Relaxed structures from a DFT study of Ni on Al's site in YAl3N4 (Cm)

They can include metastable forms and reference structures, such as a clean host or a free molecule. Learned potentials proposed many of the starting structures, and made any amorphous part.

A periodic cell (Al26N36NiY9, charge +3), relaxed in DD-RSH-CAM:
72
Lattice="0 -9.8123 0 9.1326 0 5.0285 -8.6343 -4.9061 5.0669" pbc="T T T"
Y -0.032 -9.845 0.097
N 0.17 -8.145 1.312
N 0.143 -4.846 1.266
N 0.364 -1.622 1.626
Al 2.173 -1.608 1.675
Al 1.94 -8.073 1.982
Al 1.85 -4.88 2.025
Al -1.436 -8.068 2.297
Al -1.352 -4.908 2.379
Al -1.342 -1.716 2.458
N -1.553 -9.779 3.139
N 4.696 -8.178 3.418
N -1.188 -6.52 3.382
N 4.726 -4.929 3.399
N -1.214 -3.315 3.511
N 4.501 -1.657 3.5
Ni 0.316 -9.524 3.704
N 1.473 -8.002 3.8
N -4.704 -9.826 3.892
N -4.571 -6.517 3.949
N 1.312 -4.899 3.924
N -4.644 -3.299 3.874
N 7.177 -0.059 3.996
Al 6.296 -8.19 4.44
Al 0.441 -6.577 4.37
Al -5.507 -4.907 4.382
Al 6.324 -4.927 4.428
Al -5.471 -11.543 4.537
Al -5.425 -8.115 4.497
Al 6.214 -1.676 4.485
Al 0.15 -3.716 4.675
Y -2.715 -9.84 5.015
Y -2.642 -6.553 5.032
Y 3.253 -4.915 5.013
Y 2.819 -11.385 5.077
Y 3.254 -8.214 5.077
Y -8.608 -8.086 5.063
Y -2.813 -3.363 5.05
N 0.613 -10.221 5.555
N -2.625 -11.513 6.326
N 3.632 -9.935 6.315
N 3.311 -3.214 6.294
N -2.584 -8.196 6.372
N 6.009 -8.111 6.4
N 3.34 -6.536 6.379
N -2.539 -4.963 6.43
N -5.713 -4.84 6.419
N -5.781 -11.4 6.464
N -0.138 -9.948 6.538
N -5.724 -8.195 6.457
N 0.105 -6.6 6.511
N 6.011 -4.904 6.452
N 6.141 -1.747 6.456
N 0.09 -3.352 6.55
Al 5.041 -3.26 7.037
Al 5.35 -9.857 7.053
Al 5.051 -6.52 7.085
Al -1.013 -11.645 7.173
Al -0.942 -8.108 7.177
Al -0.879 -5.008 7.223
Al -4.047 -11.458 7.504
Al -4.021 -8.193 7.534
Al 1.88 -6.575 7.49
Al -4.01 -4.917 7.55
Al 1.935 -3.311 7.537
Al 2.714 -9.846 7.875
N 2.102 -11.489 8.497
N 2.092 -8.197 8.528
N 1.946 -4.947 8.525
N -1.43 -11.492 8.991
N -1.43 -8.176 9.007
Y 0.532 -11.414 10.011

A periodic cell (Al26N36NiY9, charge -2, atomic moments summing to 1 μB), relaxed in r2SCAN:
72
Lattice="0 -9.8123 0 9.1326 0 5.0285 -8.6343 -4.9061 5.0669" pbc="T T T"
Y -0.041 -9.796 0.049
N 0.405 -8.182 1.321
N 0.183 -4.937 1.343
N 0.189 -1.68 1.293
Al 2.113 -8.112 2.045
Al 1.893 -4.889 2.077
Al 1.893 -1.652 2.058
Al -1.277 -1.648 2.436
Al -1.293 -4.95 2.468
Al -0.35 -8.24 2.975
N 4.618 -8.183 3.332
N -1.112 -9.863 3.365
N 4.738 -4.884 3.425
N -1.21 -3.299 3.414
N 4.725 -1.64 3.424
N -1.062 -6.537 3.51
N 1.36 -7.906 3.824
N 7.169 -9.794 3.947
N -4.609 -6.531 3.921
N 1.387 -1.768 3.859
N -4.555 -9.794 3.951
N 7.15 -6.573 3.961
N 1.331 -4.814 3.962
N -4.593 -3.266 3.985
N 7.19 -3.249 3.976
Al 6.208 -8.178 4.446
Al 0.414 -3.22 4.449
Al -5.465 -11.413 4.493
Al -5.462 -8.175 4.481
Al -5.497 -4.906 4.491
Al 6.326 -4.911 4.472
Al 6.312 -1.625 4.48
Al 0.518 -6.393 4.578
Ni 0.293 -10.23 4.881
Y -2.559 -9.811 4.983
Y -2.666 -6.554 4.986
Y 3.24 -4.855 5.03
Y 3.2 -1.642 5.035
Y -2.663 -13.073 5.065
Y 3.193 -8.188 5.078
Y 9.093 -6.588 5.051
N 5.645 -8.175 6.255
N -2.55 -11.424 6.393
N 3.29 -9.862 6.43
N -2.536 -8.169 6.371
N 3.261 -6.48 6.365
N -2.53 -4.934 6.369
N 3.366 -3.256 6.433
N -5.705 -11.366 6.483
N -5.765 -8.178 6.488
N -5.729 -4.934 6.494
N 6.036 -4.925 6.506
N 6.035 -1.635 6.491
N 0.124 -6.519 6.582
N 0.116 -3.28 6.574
N 0.088 -9.801 6.84
Al 5.045 -9.779 7.085
Al 5.004 -6.576 7.053
Al 5.086 -3.261 7.142
Al -0.867 -11.437 7.169
Al -0.864 -8.172 7.184
Al -0.856 -4.898 7.172
Al -4.016 -11.41 7.493
Al -4.015 -8.171 7.485
Al 1.869 -6.516 7.546
Al -4.019 -4.936 7.476
Al 1.888 -3.262 7.546
Al 1.869 -9.823 7.571
N 2.061 -8.155 8.517
N 2.026 -11.458 8.572
N 1.993 -4.893 8.551
Y 0.521 -8.22 10.064
